Relaxed structures from a DFT study of perovskite SrHfO3 with 1 Ta for Hf and 1 N for O in 8 formula units; lowest arrangement found, stress-free

They can include metastable forms, forms that only their symmetry keeps from distorting, and reference structures, such as a clean host or a free molecule. Many lattices were held, and may come from another functional. Learned potentials proposed many of the starting structures, and made any amorphous part.

A crystal, started in the perovskite structure (7 Hf, 1 N, 23 O, 8 Sr and 1 Ta atoms), relaxed in PBEsol with the lattice free:
40
Lattice="8.1165 -0.0198 -0.0014 -0.0198 8.1749 0.0005 -0.0014 0.0005 8.1019" pbc="T T T"
O 8.081 1.775 1.628
O 2.267 0.009 1.701
O 6.314 4.093 1.657
O 4.007 5.874 1.671
Hf 1.991 2.065 1.971
Hf 6.054 2.051 1.984
Hf 1.981 6.142 1.968
Hf 6.043 6.135 1.983
O 1.709 4.11 2.24
O 5.79 0.004 2.292
O 4.021 2.325 2.321
O 8.076 6.413 2.283
Sr 7.974 0.089 4.03
Sr 3.913 0.16 4.014
O 1.713 1.769 3.992
O 6.457 2.268 4.006
Sr 3.852 4.183 4.029
Sr 8.034 4.212 4.023
O 5.812 5.759 4.007
O 2.312 6.308 4.034
O 5.825 -0.009 5.715
O 4.023 2.296 5.674
O 1.752 4.133 5.748
O 8.099 6.3 5.729
Hf 6.045 2.048 6.029
Hf 1.99 2.07 6.031
Hf 6.038 6.124 6.025
Ta 1.997 6.25 6.039
O 3.967 5.87 6.312
N 2.182 8.126 6.259
O 8.071 1.827 6.383
O 6.258 4.089 6.355
Sr 0.056 3.969 8.026
O 1.651 5.917 8.01
O 6.255 6.496 8.047
Sr 0.075 8.125 8.05
O 5.657 1.817 8.056
O 2.26 2.41 8.055
Sr 4.151 4.013 8.054
Sr 4.084 8.06 8.056

A crystal, started in the perovskite structure (7 Hf, 1 N, 23 O, 8 Sr and 1 Ta atoms), relaxed in r2SCAN+rVV10 with the lattice free:
40
Lattice="8.1228 -0.0085 -0.0024 -0.0084 8.1845 0.0013 -0.0024 0.0012 8.1116" pbc="T T T"
O 8.089 1.799 1.642
O 2.259 0.011 1.73
O 6.314 4.108 1.675
O 4.018 5.9 1.685
Hf 1.994 2.07 1.974
Hf 6.061 2.064 1.984
Hf 6.057 6.15 1.984
Hf 1.991 6.151 1.972
O 1.727 4.117 2.219
O 5.807 0.013 2.274
O 4.027 2.321 2.313
O 8.091 6.421 2.272
Sr 3.931 0.147 4.013
Sr 7.995 0.093 4.031
O 1.711 1.806 3.997
O 6.443 2.277 4.01
Sr 3.881 4.184 4.035
Sr 8.058 4.21 4.028
O 5.824 5.803 4.011
O 2.306 6.303 4.04
O 5.849 0.001 5.737
O 4.029 2.287 5.692
O -0.009 6.309 5.748
O 1.776 4.139 5.781
Hf 1.994 2.075 6.038
Hf 6.051 2.06 6.035
Hf 6.05 6.141 6.032
Ta 2.005 6.264 6.047
N 2.176 8.136 6.249
O 6.251 4.104 6.343
O 3.979 5.899 6.308
O 8.078 1.861 6.379
Sr 0.052 3.994 8.034
O 1.679 5.934 8.021
O 5.682 1.833 8.064
O 2.268 2.381 8.066
Sr 4.135 4.035 8.059
O 6.267 6.49 8.056
Sr 0.061 8.147 8.062
Sr 4.088 8.096 8.071

A crystal, started in the perovskite structure (7 Hf, 1 N, 23 O, 8 Sr and 1 Ta atoms), relaxed in LDA with the lattice free:
40
Lattice="8.0494 -0.0227 -0.0019 -0.0227 8.1059 0.0007 -0.0019 0.0007 8.0326" pbc="T T T"
O 8.013 1.745 1.604
O 6.273 4.056 1.632
O 3.971 5.812 1.645
O 2.261 0.01 1.671
Hf 1.974 2.047 1.953
Hf 6.004 2.03 1.967
Hf 1.962 6.09 1.951
Hf 5.991 6.08 1.967
O 1.681 4.076 2.236
O 5.731 0.001 2.284
O 3.988 2.316 2.31
O 8.007 6.369 2.276
Sr 7.896 0.092 3.996
Sr 3.871 0.171 3.978
O 1.695 1.738 3.958
O 6.418 2.249 3.972
Sr 3.805 4.154 3.992
Sr 7.955 4.184 3.986
O 5.757 5.689 3.972
O 2.306 6.265 3.998
O 3.989 2.293 5.616
O 5.759 -0.011 5.654
O 1.72 4.101 5.684
O 8.028 6.259 5.667
Hf 5.993 2.027 5.977
Hf 1.973 2.052 5.98
Hf 5.985 6.069 5.973
Ta 1.978 6.193 5.987
N 2.177 8.06 6.22
O 8.003 1.793 6.338
O 6.221 4.051 6.313
O 3.932 5.803 6.269
O 1.618 5.861 7.942
O 5.595 1.794 7.987
O 2.24 2.415 7.986
Sr 0.061 3.923 7.959
Sr 4.131 3.97 7.985
O 6.205 6.453 7.978
Sr 0.081 8.047 7.983
Sr 4.058 7.975 7.988
